Relaxed structures: amorphous SiO2/HfO2 with an oxide layer of 75% Y and 25% Yb

Each slab has the added oxide between SiO2 below and HfO2 above. Learned potentials melted, quenched and relaxed it. DFT then relaxed only its middle, for up to 12 steps.

A slab (Hf24O108Si24Y6Yb2), relaxed in r2SCAN:
164
Lattice="10.5 0 0 0 10.5 0 0 0 29" pbc="T T F"
O 8.34 2.939 5.021
O 9.342 5.638 5.26
O 2.795 9.296 5.451
O 4.373 0.968 5.609
O 0.444 3.66 5.619
O 0.24 7.899 5.584
Si 9.357 4.074 5.707
O 2.63 5.498 5.725
O 7.881 7.636 5.981
O 5.598 9.187 6.031
O 5.832 3.13 6.149
Si 9.432 7.019 6.128
O 2.979 3.093 6.225
Si 4.148 9.952 6.156
O 5.072 6.774 6.318
Si 1.552 8.604 6.323
Si 7.42 2.819 6.429
Si 1.805 4.212 6.35
Si 4.413 2.364 6.457
Si 6.339 7.835 6.595
Si 3.541 6.37 6.773
O 8.438 3.956 7.105
O 2.469 7.542 7.188
O 0.802 9.751 7.187
O 7.462 1.465 7.362
O 9.897 6.681 7.668
O 3.784 10.035 7.748
O 1.189 4.68 7.807
O 4.423 2.023 8.045
O 3.766 5.393 8.048
O 6.7 7.83 8.173
Si 0.62 0.262 8.426
O 9.77 1.144 8.413
O 1.883 1.278 8.427
Si 3.447 0.871 8.61
Si 0.252 5.694 8.668
Si 8.202 1.289 8.817
O 6.471 5.386 9.05
Si 4.832 5.384 9.318
O 7.762 10.174 9.321
O 9.337 5.128 9.417
Si 7.076 8.644 9.548
O 7.809 2.469 9.778
O 1.037 6.426 9.845
O 0.75 9.867 9.812
Si 7.875 5.683 9.92
O 4.519 3.961 10.022
O 4.428 6.705 10.15
O 3.948 1.171 10.167
O 7.889 7.335 10.251
O 5.763 8.922 10.46
O 3.134 9.087 10.642
Si 4.36 2.603 10.872
Si 4.428 8.108 10.999
Si 1.596 9.384 11.139
Si 7.465 3.057 11.243
O 7.547 4.675 11.221
Si 0.854 6.364 11.491
O 5.899 2.477 11.609
O 3.207 2.81 11.948
O 1.892 5.194 11.904
O 1.223 7.949 11.897
O 9.886 6.174 12.065
O 8.35 2.285 12.345
O 1.234 10.391 12.376
O 4.444 7.768 12.548
Si 2.493 3.995 12.864
Y 0.012 1.557 13.534
O 1.302 3.189 13.6
Y 6.681 1.685 13.727
O 3.693 4.599 13.723
Yb 8.718 6.841 13.657
O 6.754 6.238 14.347
Y 4.017 6.612 14.291
O 9.2 8.769 14.328
Y 1.265 8.94 14.292
O 1.775 6.654 14.392
O 6.168 10.334 14.649
O 6.973 3.586 14.657
O 8.572 1.324 14.881
O 9.781 5.857 15.122
O 0.921 0.426 15.154
O 3.441 8.797 15.156
Si 6.515 5.009 15.34
Si 0.746 6.325 15.617
Yb 8.083 9.851 15.756
O 5.035 5.258 16.003
Hf 4.774 9.892 15.976
O 0.673 7.873 16.228
Hf 8.37 2.903 16.271
O 10.37 3.019 16.283
O 4.057 1.187 16.494
Y 1.749 1.677 16.689
O 7.284 4.707 16.767
O 1.335 5.326 16.757
O 6.282 8.707 16.778
O 6.864 1.627 16.904
O 8.967 9.877 17.8
O 4.011 3.324 18.044
Hf 5.398 4.929 18.006
Hf 0.179 4.472 18.11
Y 0.293 8.639 18.147
Hf 5.348 1.657 18.199
O 8.944 3.299 18.194
O 4.184 6.648 18.184
O 1.773 10.486 18.236
O 9.811 6.447 18.32
O 4.64 9.973 18.277
O 1.32 2.81 18.616
Hf 5.642 8.096 18.588
O 6.676 6.269 18.846
O 6.276 3.395 19.025
O 6.861 1.028 19.54
O 1.65 5.086 19.557
O 1.893 8.254 19.582
Hf 3.068 9.987 19.613
Hf 2.876 3.331 19.708
Hf 8.456 6.681 19.713
Hf 8.319 10.16 19.686
Hf 8.027 2.863 19.828
Hf 2.935 6.588 19.781
O 7.128 8.528 19.756
O 3.87 1.431 20.024
O 9.134 4.782 20.243
O 4.196 4.902 20.207
O 4.315 8.315 20.235
O 9.572 8.428 20.194
O 9.373 1.342 20.252
O 8.237 3.115 21.845
O 8.238 6.615 21.845
O 8.237 10.116 21.846
O 2.986 3.115 21.855
O 2.987 6.614 21.856
O 2.986 10.117 21.856
O 0.264 3.112 22.046
O 0.265 6.612 22.044
O 5.512 6.61 22.049
O 0.263 10.11 22.047
O 5.512 3.111 22.05
O 5.512 10.111 22.05
Hf 4.399 1.361 22.342
Hf 9.651 1.361 22.33
Hf 4.399 4.86 22.342
Hf 9.651 4.861 22.33
Hf 4.4 8.36 22.341
Hf 9.651 8.361 22.33
Hf 1.734 3.11 23.438
Hf 6.988 3.11 23.432
Hf 1.733 6.61 23.437
Hf 6.987 6.61 23.431
Hf 1.734 10.11 23.438
Hf 6.988 10.11 23.432
O 3.028 1.364 23.815
O 8.281 1.363 23.802
O 3.028 4.861 23.814
O 8.28 4.863 23.8
O 3.028 8.363 23.812
O 8.28 8.362 23.8
O 0.587 1.361 23.858
O 5.841 1.36 23.863
O 0.587 4.862 23.86
O 5.841 4.861 23.863
O 0.586 8.36 23.86
O 5.84 8.36 23.863

A slab (Hf24O108Si24Y6Yb2), relaxed in r2SCAN:
164
Lattice="10.5 0 0 0 10.5 0 0 0 29" pbc="T T F"
O 6.88 1.986 5.231
O 9.453 3.037 5.221
O 0.9 5.006 5.324
O 8.8 5.603 5.445
O 7.811 8.13 5.466
O 8.746 0.333 5.604
O 3.539 5.602 5.622
O 6.226 5.941 5.724
Si 8.409 1.913 5.807
Si 9.922 4.499 5.841
O 1.839 7.519 5.835
O 4.389 0.881 5.883
O 4.967 3.49 5.93
Si 2.026 5.938 6.088
Si 7.684 6.596 6.067
O 2.057 10.131 6.135
Si 5.539 1.998 6.154
Si 4.941 5.082 6.241
O 10.185 8.838 6.153
Si 8.664 9.329 6.214
Si 1.22 8.806 6.578
Si 3.386 0.126 6.925
O 8.416 2.32 7.378
O 10.035 4.465 7.47
O 3.985 9.291 7.611
O 5.978 1.661 7.7
O 1.813 5.718 7.689
O 7.998 6.759 7.682
O 8.048 9.364 7.734
O 4.933 5.23 7.844
O 3.024 1.074 8.168
O 1.264 8.725 8.199
O 1.68 3.224 8.267
Si 0.859 4.606 8.384
O 5.887 7.891 8.393
Si 7.259 2.281 8.493
Si 7.469 8.053 8.534
O 6.852 3.82 8.864
Si 4.512 8.521 8.912
O 0.646 0.747 9.029
Si 1.863 1.833 9.008
Si 5.417 4.461 9.188
Si 1.034 9.721 9.467
O 4.423 3.269 9.675
O 3.618 7.398 9.663
O 7.666 1.469 9.822
O 0.186 5.039 9.75
O 8.01 8.003 10.064
O 4.908 9.567 10.085
O 10.36 9.114 10.356
O 2.35 9.874 10.412
O 2.216 2.269 10.542
O 5.329 5.536 10.469
O 2.659 5.223 10.846
Si 3.84 6.258 10.801
Si 3.736 2.661 11
O 8.181 4.951 10.986
Si 9.755 5.111 11.045
Si 9.289 8.164 11.032
Si 3.795 10.128 11.097
O 4.245 1.147 11.409
Si 7.511 1.7 11.444
O 9.972 6.736 11.521
O 6.367 2.867 11.653
O 6.806 0.444 12.225
O 8.862 2.047 12.219
O 10.48 4.223 12.156
O 4.004 6.809 12.37
O 3.866 3.353 12.469
Y 6.759 4.784 12.535
O 8.972 8.641 12.544
O 3.798 9.446 12.55
Y 1.979 4.562 12.835
Si 4.366 8.124 13.325
Yb 5.356 1.803 13.441
O 5.937 8.182 13.537
O 8.58 5.38 13.728
Hf 9.665 7.029 13.748
Yb 7.502 9.689 13.784
Y 9.373 3.226 13.917
O 0.942 6.139 13.922
O 6.866 3.062 14.261
O 1.054 3.157 14.27
O 3.582 8.167 14.763
O 6.152 0.376 14.866
O 8.116 7.715 14.926
O 8.877 0.469 15.11
O 0.196 8.313 15.14
O 4.008 1.644 15.285
O 1.375 0.687 15.48
O 3.165 4.675 15.525
Hf 2.235 2.448 15.629
Y 1.965 6.844 15.612
Hf 10.429 10.081 16.008
O 6.253 5.822 16.063
Si 7.093 7.214 16.06
Y 4.659 9.999 16.069
Y 7.254 1.876 16.207
O 8.61 3.581 16.524
O 6.331 8.529 16.584
Hf 4.48 5.068 16.9
O 3.702 6.852 17.273
O 1.663 2.933 17.428
O 6.037 3.529 17.42
O 8.016 6.963 17.427
O 1.265 9.579 17.646
O 6.331 0.258 17.674
O 1.095 6.9 17.69
Hf 7.785 4.859 17.776
O 9.261 10.428 17.821
Hf 7.726 8.993 18.2
O 3.942 9.597 18.2
Hf 2.563 8.193 18.342
O 3.836 4.298 18.646
O 9.326 5.12 18.903
Hf 2.174 3.125 19.242
O 9.405 8.373 19.295
Hf 0.174 10.105 19.306
Hf 5.231 0.131 19.392
O 3.943 1.794 19.363
Hf 5.464 3.261 19.394
Hf 0.02 6.498 19.368
O 6.718 4.808 19.613
O 6.545 8.946 19.706
O 1.196 1.361 19.778
O 1.422 4.985 19.842
O 6.555 1.608 19.869
O 1.446 8.475 19.914
O 0.085 3.256 21.471
O 5.335 3.261 21.48
O 0.083 6.76 21.471
O 5.335 6.761 21.478
O 0.086 10.261 21.475
O 5.337 10.264 21.479
O 2.615 3.263 21.666
O 7.864 3.264 21.673
O 2.615 6.761 21.671
O 7.865 6.764 21.678
O 2.616 10.26 21.67
O 7.866 10.266 21.673
Hf 1.501 1.51 21.952
Hf 6.75 1.514 21.962
Hf 1.502 5.01 21.953
Hf 6.753 5.013 21.963
Hf 1.503 8.511 21.955
Hf 6.753 8.515 21.961
Hf 4.086 3.261 23.062
Hf 9.34 3.261 23.06
Hf 4.089 6.76 23.063
Hf 9.342 6.761 23.063
Hf 4.088 10.261 23.062
Hf 9.34 10.263 23.062
O 0.138 1.512 23.431
O 5.386 1.511 23.439
O 0.138 5.009 23.428
O 5.387 5.012 23.438
O 0.138 8.506 23.431
O 5.386 8.511 23.435
O 2.943 1.513 23.478
O 8.195 1.514 23.487
O 2.943 5.011 23.484
O 8.197 5.012 23.489
O 2.944 8.512 23.485
O 8.197 8.517 23.488

A slab (Hf24O108Si24Y6Yb2), relaxed in r2SCAN:
164
Lattice="10.5 0 0 0 10.5 0 0 0 30" pbc="T T F"
O 8.882 0.385 5.345
O 0.942 1.291 5.439
O 3.593 0.827 5.572
O 0.524 9.231 5.568
O 6.196 0.616 5.658
O 0.556 6.672 5.8
Si 10.387 0.167 5.925
O 7.774 2.646 6.138
O 2.601 3.229 6.081
Si 7.65 1.052 6.191
Si 2.325 1.642 6.181
O 9.667 4.363 6.297
O 2.803 8.039 6.304
Si 1.197 8.036 6.421
O 5.389 7.23 6.487
Si 4.857 0.524 6.556
O 7.023 5.058 6.561
Si 8.195 3.984 6.917
O 4.294 5.002 6.892
Si 0.125 5.529 6.866
Si 5.708 5.776 7.149
Si 4.173 8.086 7.165
Si 2.924 4.26 7.296
O 4.696 9.592 7.257
O 10.269 0.291 7.536
O 1.544 5.079 7.526
O 7.701 0.554 7.743
O 2.305 1.253 7.785
O 4.858 1.587 7.814
O 9.619 6.216 7.96
O 0.794 8.129 8.018
O 8.791 8.791 8.44
Si 8.999 10.402 8.446
O 8.339 3.732 8.514
Si 3.509 1.893 8.691
O 3.242 3.494 8.701
O 5.988 5.991 8.737
O 3.883 7.493 8.659
Si 9.894 7.629 8.696
Si 4.983 6.855 9.692
O 8.962 0.372 9.984
Si 7.991 3.896 10.042
O 3.352 1.172 10.106
O 6.425 3.741 10.21
O 10.241 7.518 10.29
O 5.822 8.026 10.497
O 8.499 5.328 10.639
O 8.866 2.781 10.896
O 4.293 5.956 10.886
Si 8.395 1.26 11.204
Si 3.002 1.217 11.681
O 6.842 1.376 11.704
Si 10.127 7.889 11.872
O 8.818 8.814 12.031
O 1.511 1.738 12.06
Y 5.726 3.581 12.124
Si 6.109 7.934 12.091
Si 8.298 5.672 12.205
O 4.094 2.222 12.317
O 7.073 6.702 12.416
O 3.389 10.323 12.443
Si 3.885 6.209 12.487
O 9.053 0.691 12.626
O 9.73 6.379 12.661
O 0.867 8.464 12.684
O 2.34 6.189 12.82
O 4.661 7.644 12.828
O 6.643 9.249 12.903
O 7.809 4.367 13.005
Yb 5.376 0.574 13.197
Si 8.295 9.814 13.319
O 4.644 5.064 13.351
Si 1.186 2.05 13.659
O 10.355 3.017 13.793
Yb 0.936 5.068 13.903
Y 8.261 2.518 14.084
Y 2.24 9.269 14.063
O 5.843 2.441 14.22
O 2.209 3.221 14.169
O 7.477 0.406 14.483
O 1.309 0.678 14.481
O 9.009 8.969 14.518
Y 4.092 3.675 15.031
O 4.975 10.329 15.116
O 10.331 5.861 15.543
O 3.83 7.6 15.552
O 2.256 5.371 15.666
Hf 9.529 7.631 15.787
Y 5.843 8.414 15.843
O 7.602 6.931 16.011
O 7.563 2.889 16.086
Hf 6.289 1.21 16.179
O 0.962 8.502 16.184
Si 3.349 6.301 16.382
O 4.643 2.339 16.636
O 4.446 5.174 16.834
O 8.324 0.946 17.394
Y 0.733 4.707 17.449
O 6.047 9.985 17.422
O 9.019 4.873 17.664
O 9.022 8.192 17.686
O 2.772 6.959 17.821
O 2.49 3.335 17.879
Hf 7.588 6.223 17.943
O 5.822 7.309 17.93
Hf 1.758 8.919 17.91
Hf 8.078 3.009 18.03
O 3.062 10.474 17.984
O 6.534 4.508 18.244
O 0.513 0.014 18.303
O 6.201 1.916 18.446
O 10.366 2.767 18.411
Hf 4.724 3.462 18.356
Hf 9.072 10.043 18.437
Hf 1.857 1.637 18.678
Hf 4.926 0.13 18.913
Hf 4.414 6.884 19.147
O 0.785 8.042 19.394
O 3.903 1.816 19.595
O 4.1 5.008 19.698
O 0.552 5.124 19.692
O 4.07 8.786 19.667
O 8.233 6.717 19.886
O 8.264 3.374 20.044
O 8.186 10.249 20.128
Hf 10.312 3.299 20.404
Hf 10.222 6.816 20.413
O 1.262 1.969 20.456
O 5.63 6.917 20.927
O 5.639 10.477 20.888
O 5.669 3.391 21.077
O 9.17 1.827 21.612
O 9.242 5.145 21.567
O 9.195 8.293 21.583
Hf 4.555 1.738 21.699
Hf 4.628 5.07 21.711
O 3.266 6.946 21.712
Hf 4.573 8.714 21.732
O 3.282 3.425 21.8
O 3.32 10.407 21.784
Hf 7.538 3.408 21.955
Hf 7.537 6.912 21.955
Hf 7.538 10.409 21.958
O 6.648 1.659 22.58
O 0.623 3.399 22.612
O 6.649 5.159 22.573
O 0.622 6.905 22.614
O 6.647 8.659 22.582
O 0.622 10.403 22.623
Hf 10.059 1.657 23.328
Hf 10.061 5.157 23.315
Hf 10.06 8.657 23.324
O 3.7 1.655 23.501
Hf 2.373 3.404 23.548
O 3.702 5.159 23.5
O 3.704 8.657 23.511
Hf 2.374 6.906 23.55
Hf 2.375 10.403 23.553
O 8.845 3.407 23.674
O 8.844 6.901 23.67
O 8.843 10.403 23.681
O 1.334 1.657 24.397
O 1.335 5.152 24.388
O 1.333 8.652 24.395

A slab (Hf24O108Si24Y6Yb2), relaxed in r2SCAN:
164
Lattice="10.5 0 0 0 10.5 0 0 0 29" pbc="T T F"
O 8.595 2.858 5.168
O 0.786 3.398 5.344
O 10.207 0.818 5.432
O 5.875 2.416 5.489
O 2.65 5.409 5.507
O 3.262 2.797 5.643
O 3.583 8.041 5.716
O 1.741 9.798 5.708
Si 10.053 2.413 5.77
O 4.184 0.282 5.928
Si 2.167 3.931 6.048
Si 7.246 3.088 6.069
O 9.866 8.601 6.127
Si 4.482 1.883 6.173
Si 0.245 10.005 6.242
O 5.073 6.066 6.28
Si 3.532 6.531 6.32
O 7.477 7.368 6.318
Si 3.209 9.513 6.304
O 7.181 4.684 6.352
Si 6.567 6.095 6.855
Si 8.673 8.107 7.151
O 10.048 2.59 7.38
O 7.49 2.323 7.478
O 2.063 4.099 7.682
O 4.572 2.184 7.763
O 2.935 6.519 7.841
O 0.291 10.341 7.833
O 3.147 9.309 7.906
O 8.343 9.506 7.945
Si 8.811 2.454 8.4
O 8.938 7.068 8.42
O 6.499 6.269 8.476
Si 2.335 5.307 8.753
Si 9.527 10.202 8.842
Si 3.818 2.542 9.199
O 8.949 1.124 9.296
O 2.749 1.236 9.309
Si 3.092 10.082 9.35
O 8.834 3.666 9.436
O 1.092 5.933 9.502
Si 7.658 6.836 9.495
O 3.337 4.14 9.581
O 4.634 10.088 9.942
O 10.151 9.556 10.162
O 7.187 8.183 10.329
O 4.953 2.207 10.352
O 2.363 9.118 10.407
O 7.98 5.72 10.587
Si 8.71 4.306 10.914
Si 5.096 0.729 11.003
Si 0.556 6.071 11.012
O 10.066 7.295 11.268
O 6.58 0.202 11.369
O 10.27 4.715 11.415
Si 10.053 8.866 11.599
Si 7.127 9.186 11.643
Yb 3.232 7.903 11.882
O 1.858 6.24 11.952
O 8.05 3.461 12.068
O 4.652 6.432 12.134
O 8.645 9.335 12.2
O 4.044 0.67 12.282
O 0.674 9.125 12.748
O 6.303 8.633 12.923
O 2.14 2.61 13.04
Si 5.552 5.84 13.289
O 7.185 6.06 13.268
Si 3.153 1.404 13.427
O 5.401 4.255 13.595
Y 1.5 4.713 13.597
O 2.004 0.353 14.029
O 2.88 8.394 13.956
Y 7.919 4.037 14.128
Si 1.536 9.292 14.122
O 10.09 3.857 14.178
Yb 0.341 1.938 14.378
Hf 7.129 7.752 14.523
O 4.094 1.79 14.668
O 0.985 6.492 14.707
O 9.042 8.396 14.722
O 9.098 0.921 14.822
O 5.303 6.657 14.782
O 3.17 4.876 15.094
Hf 4.665 3.524 15.296
O 6.571 3.085 15.63
O 0.823 9.095 15.577
Y 3.161 6.93 15.661
O 8.192 6.16 15.755
Hf 10.019 7.052 15.828
O 1.354 2.561 16.022
O 6.949 9.157 15.98
Hf 8.918 10.037 16.074
O 1.221 6.815 17.309
O 4.945 4.067 17.428
O 4.352 7.755 17.368
O 9.524 8.269 17.456
O 7.775 0.433 17.553
O 10.248 0.535 17.564
O 8.144 3.91 17.566
Y 6.798 5.62 17.57
O 2.346 0.487 17.829
O 5.099 0.54 17.785
Y 6.596 2.296 17.756
Hf 1.187 2.119 17.866
Y 1.127 9.201 17.969
Hf 6.383 9.445 17.971
O 0.526 4.274 18.121
O 7.019 7.594 18.251
Si 1.173 5.715 18.53
O 2.721 5.681 19.044
O 2.773 2.573 19.068
Hf 3.771 0.533 19.223
Hf 9.164 3.962 19.233
Hf 9.068 0.588 19.317
Hf 4.105 4.043 19.294
Hf 4.021 7.561 19.29
O 8.2 5.737 19.353
Hf 8.774 7.72 19.355
O 2.719 9.059 19.421
O 8.006 2.291 19.508
O 7.793 9.509 19.569
O 0.018 2.228 19.67
O 5.237 2.4 19.728
O 5.219 5.812 19.689
O 0.162 6.207 19.7
O 5.178 9.278 19.7
O 10.356 9.346 19.765
O 4.083 0.604 21.388
O 9.333 0.61 21.382
O 4.079 4.108 21.386
O 9.328 4.11 21.383
O 4.082 7.608 21.389
O 9.331 7.602 21.386
O 1.359 0.603 21.584
O 6.611 0.604 21.575
O 1.357 4.104 21.588
O 6.606 4.104 21.576
O 1.359 7.598 21.587
O 6.608 7.605 21.577
Hf 0.244 2.354 21.87
Hf 5.493 2.354 21.867
Hf 0.242 5.851 21.876
Hf 5.492 5.854 21.866
Hf 0.246 9.351 21.869
Hf 5.492 9.355 21.87
Hf 2.83 0.602 22.973
Hf 8.08 0.604 22.965
Hf 2.831 4.102 22.974
Hf 8.077 4.104 22.967
Hf 2.83 7.601 22.976
Hf 8.077 7.603 22.968
O 4.123 2.353 23.339
O 9.371 2.356 23.338
O 4.126 5.854 23.342
O 9.372 5.853 23.347
O 4.123 9.356 23.345
O 9.372 9.357 23.336
O 1.681 2.353 23.4
O 6.93 2.354 23.393
O 1.683 5.851 23.406
O 6.93 5.854 23.391
O 1.681 9.35 23.399
O 6.931 9.355 23.394

A slab (Hf24O108Si24Y6Yb2), relaxed in r2SCAN:
164
Lattice="10.5 0 0 0 10.5 0 0 0 29" pbc="T T F"
O 2.804 2.815 5.202
O 8.186 3.61 5.183
O 5.684 2.677 5.349
O 4.209 0.537 5.412
O 9.304 6.249 5.439
O 0.268 4.088 5.523
O 7.726 0.898 5.567
O 0.856 7.983 5.624
Si 4.201 2.12 5.774
O 6.186 9.282 5.845
Si 7.235 2.443 5.857
Si 9.264 4.665 5.856
O 3.549 8.567 5.932
O 8.827 8.846 5.866
Si 1.425 3.113 6.093
Si 9.853 7.605 6.175
Si 4.667 9.713 6.233
Si 7.643 9.903 6.258
O 0.707 1.694 6.487
Si 2.077 8.446 6.608
O 1.689 9.894 7.212
O 4.124 2.274 7.38
O 8.797 4.752 7.411
O 7.365 2.613 7.48
O 1.978 3.761 7.478
Si 0.971 0.713 7.77
O 2.145 7.383 7.84
O 10.065 7.369 7.802
O 4.688 10.034 7.822
O 7.71 10.076 7.869
Si 2.926 2.761 8.347
Si 7.881 3.848 8.397
O 10.11 0.345 8.533
O 1.993 1.491 8.777
Si 0.854 7.152 8.805
O 6.644 4.707 8.945
Si 8.702 10.319 9.116
O 3.597 3.585 9.532
O 6.471 7.206 9.514
Si 4.548 9.946 9.486
O 0.692 5.815 9.617
O 8.657 3.387 9.725
O 0.908 8.422 9.859
O 6.071 9.714 9.924
O 3.526 8.772 10.011
O 8.523 8.943 10.006
Si 6.584 5.734 10.19
O 8.386 0.88 10.342
Si 6.97 8.468 10.364
O 4.224 0.721 10.53
O 0.238 2.167 10.638
Si 9.165 2.305 10.809
Si 4.304 4.029 10.901
O 5.142 5.408 10.9
Si 2.172 8.531 10.924
O 7.84 5.82 11.217
O 5.355 2.879 11.392
Y 10.291 6.371 11.464
Si 4.931 1.386 11.906
O 3.037 4.124 11.929
O 1.997 9.816 11.885
Yb 1.48 1.296 11.955
O 1.807 7.34 11.966
O 6.874 8.373 11.963
O 8.81 2.392 12.382
O 9.484 8.139 12.608
Y 8.21 10.191 12.568
O 6.051 0.621 12.757
O 3.585 1.793 12.88
O 10.395 0.415 13.226
Si 2.925 3.3 13.328
Y 7.578 6.717 13.269
O 9.875 5.49 13.357
O 1.395 2.844 13.596
Y 0.752 8.829 13.604
O 6.508 4.682 14.028
Hf 9.766 2.135 14.29
O 4.908 6.686 14.319
O 3.785 4.15 14.38
O 7.823 9.186 14.57
O 4.799 9.36 14.567
Si 5.103 5.084 14.684
O 2.513 7.933 14.694
O 7.945 1.407 14.833
Si 9.766 5.431 14.971
Si 4.117 7.984 14.975
O 9.213 3.903 15.25
O 8.572 6.551 15.254
Hf 6.328 10.42 15.264
O 0.589 5.796 15.813
O 0.097 8.482 15.778
O 0.095 1.418 15.944
Y 7.132 3.256 16.003
O 5.345 4.788 16.258
Hf 8.666 8.379 16.341
O 5.702 1.514 16.356
Hf 1.712 7.297 16.519
O 4.017 7.737 16.582
O 6.571 9.205 16.858
O 2.739 5.841 17.64
O 8.569 2.68 17.695
O 9.037 10.032 17.746
Hf 10.001 1.279 17.756
O 8.472 7.068 17.774
O 3.477 2.979 17.919
O 4.063 10.156 17.997
Hf 4.437 4.845 18.096
Hf 4.881 1.496 18.252
O 1.439 8.173 18.298
Hf 5.003 8.345 18.291
O 6.012 3.413 18.463
O 5.718 6.346 18.627
O 1.179 1.262 18.846
O 6.536 1.005 19.28
O 0.873 4.312 19.406
Yb 2.401 9.932 19.367
Hf 2.213 2.948 19.52
Hf 7.665 2.901 19.474
Hf 7.614 6.685 19.452
O 6.514 8.552 19.546
Hf 7.919 9.957 19.508
Y 1.736 6.258 19.552
O 9.003 1.261 19.925
O 8.337 4.78 19.867
O 3.704 8.224 19.873
O 3.648 1.315 19.981
O 3.559 4.684 19.964
O 8.958 8.244 20.058
O 2.448 2.984 21.601
O 7.699 2.992 21.604
O 2.454 6.49 21.6
O 7.702 6.489 21.605
O 2.452 9.995 21.604
O 7.703 9.989 21.605
O 4.977 2.987 21.798
O 10.227 2.99 21.8
O 4.979 6.49 21.801
O 10.229 6.488 21.794
O 4.981 9.99 21.795
O 10.229 9.989 21.802
Hf 3.862 1.238 22.088
Hf 9.115 1.238 22.088
Hf 3.866 4.738 22.084
Hf 9.113 4.739 22.089
Hf 3.867 8.24 22.086
Hf 9.115 8.238 22.089
Hf 1.2 2.987 23.188
Hf 6.448 2.988 23.188
Hf 1.201 6.487 23.183
Hf 6.452 6.488 23.191
Hf 1.201 9.989 23.19
Hf 6.45 9.989 23.188
O 0.052 1.239 23.616
O 2.494 1.24 23.564
O 5.301 1.238 23.614
O 7.742 1.241 23.559
O 0.054 4.741 23.613
O 2.495 4.738 23.554
O 5.303 4.738 23.613
O 7.744 4.74 23.564
O 0.054 8.236 23.614
O 2.495 8.24 23.556
O 5.304 8.242 23.616
O 7.745 8.238 23.561

A slab (Hf24O108Si24Y6Yb2), relaxed in r2SCAN:
164
Lattice="10.5 0 0 0 10.5 0 0 0 29" pbc="T T F"
O 7.322 1.73 5.126
O 6.641 9.567 5.205
O 9.236 10.458 5.234
O 7.77 4.581 5.443
O 7.495 7.1 5.391
O 0.609 8.67 5.351
O 1.306 0.767 5.594
Si 7.697 0.242 5.678
O 10.034 6.24 5.657
O 4.83 7.526 5.793
O 2.22 6.694 5.851
Si 6.352 8.117 5.937
Si 0.179 10.134 5.889
Si 7.357 3.101 6.032
Si 8.454 5.959 6.034
O 3.028 2.708 6.064
O 4.219 4.967 6.154
Si 0.727 7.261 6.151
Si 3.73 6.478 6.418
O 5.844 3.1 6.649
Si 1.938 1.7 6.766
Si 4.263 3.494 6.82
O 8.655 2.882 6.961
O 7.672 0.173 7.312
O 6.643 8.289 7.52
O 0.143 10.117 7.519
O 0.671 2.4 7.567
O 8.443 6.073 7.667
O 0.541 7.594 7.752
O 2.887 0.908 7.853
O 3.634 6.554 8.015
Si 9.725 2.888 8.148
Si 7.491 9.409 8.321
O 3.903 3.24 8.413
Si 0.024 8.908 8.6
O 10.012 4.357 8.783
O 8.908 8.789 8.84
Si 3.421 1.824 9.065
Si 9.06 5.629 9.114
O 9.231 1.906 9.417
Si 3.712 6.516 9.621
O 6.623 9.81 9.563
O 4.662 1.09 9.709
O 7.723 5.281 9.95
O 0.76 9.603 9.918
O 4.966 5.558 10.009
O 10.091 6.574 10.014
O 2.167 1.753 10.093
O 2.269 5.995 10.18
O 3.98 8.003 10.221
Si 5.889 0.418 10.434
Si 1.586 0.382 10.769
O 6.9 1.594 10.794
Si 6.375 5.608 10.826
Si 8.559 1.495 10.88
Si 0.896 6.307 11.004
O 2.826 10.036 11.349
O 8.771 0.015 11.492
Si 3.971 8.951 11.53
O 6.53 6.99 11.572
O 5.335 9.917 11.61
O 6.332 4.3 11.842
O 8.748 2.816 11.873
O 0.702 0.766 12.017
O 0.508 5.031 11.952
O 1.151 7.576 11.998
Yb 10.381 9.331 12.442
Si 7.599 3.71 12.607
Yb 6.843 8.622 12.762
O 4.013 8.19 12.937
O 8.864 8.047 13.198
O 8.403 4.812 13.49
Si 0.817 5 13.548
O 4.687 2.023 13.703
O 2.433 5.136 13.769
O 6.731 0.047 13.895
O 7.222 2.682 13.928
Y 2.357 7.421 14.077
O 0.455 3.53 14.217
Si 6.057 1.483 14.313
O 0.2 6.258 14.379
O 1.077 9.276 14.393
Y 2.913 2.953 14.473
Hf 8.646 6.829 14.75
O 6.814 7.739 14.727
Hf 9.086 3.282 14.899
O 2.647 1.086 15.781
O 5.99 1.26 15.921
Y 7.072 9.633 15.916
O 9.14 1.638 16.017
O 8.799 4.812 15.987
O 9.008 8.261 16.1
Hf 1.728 9.918 16.118
O 2.918 8.315 16.243
O 3.535 3.799 16.282
Y 4.285 1.432 17.381
O 5.459 9.64 17.517
O 0.34 10.029 17.681
O 5.588 3.276 17.84
O 7.72 6.661 17.802
Hf 9.506 1.25 17.917
O 0.05 3.058 17.914
O 4.828 6.486 17.928
O 8.236 10.079 17.892
Hf 4.028 4.546 18.019
O 10.436 6.649 17.99
Y 9.123 4.863 18.12
Hf 4.021 8.354 18.057
Hf 9.053 8.158 18.15
O 2.904 10.252 18.207
O 3.04 2.712 18.764
O 2.272 5.095 18.9
O 8.05 2 19.003
O 2.435 8.072 19.329
Hf 1.298 3.212 19.443
Hf 6.463 6.553 19.407
Y 6.622 10.066 19.433
Hf 1.138 6.563 19.537
Hf 1.378 9.904 19.478
Hf 6.486 3.108 19.563
O 7.594 4.827 19.624
O 7.746 8.168 19.721
O 0.359 1.24 19.785
O 5.355 1.367 19.91
O 5.128 8.301 19.878
O 10.463 8.438 19.905
O 0.004 4.822 20.014
O 5.081 4.796 19.962
O 1.141 3.073 21.605
O 6.39 3.078 21.598
O 1.143 6.579 21.604
O 6.391 6.575 21.596
O 1.143 10.075 21.608
O 6.392 10.075 21.598
O 3.86 3.076 21.79
O 9.115 3.077 21.798
O 3.865 6.577 21.798
O 9.113 6.579 21.793
O 3.864 10.079 21.791
O 9.117 10.076 21.798
Hf 4.98 1.328 22.077
Hf 10.232 1.327 22.09
Hf 4.978 4.826 22.08
Hf 10.228 4.829 22.083
Hf 4.981 8.328 22.078
Hf 10.232 8.326 22.089
Hf 2.394 3.075 23.188
Hf 7.641 3.076 23.184
Hf 2.394 6.576 23.188
Hf 7.641 6.576 23.183
Hf 2.399 10.076 23.189
Hf 7.644 10.075 23.184
O 1.1 1.328 23.566
O 3.544 1.327 23.607
O 6.348 1.329 23.551
O 8.789 1.326 23.611
O 1.096 4.83 23.556
O 3.539 4.822 23.608
O 6.344 4.827 23.555
O 8.787 4.829 23.607
O 1.102 8.325 23.564
O 3.545 8.329 23.607
O 6.348 8.327 23.552
O 8.79 8.324 23.611
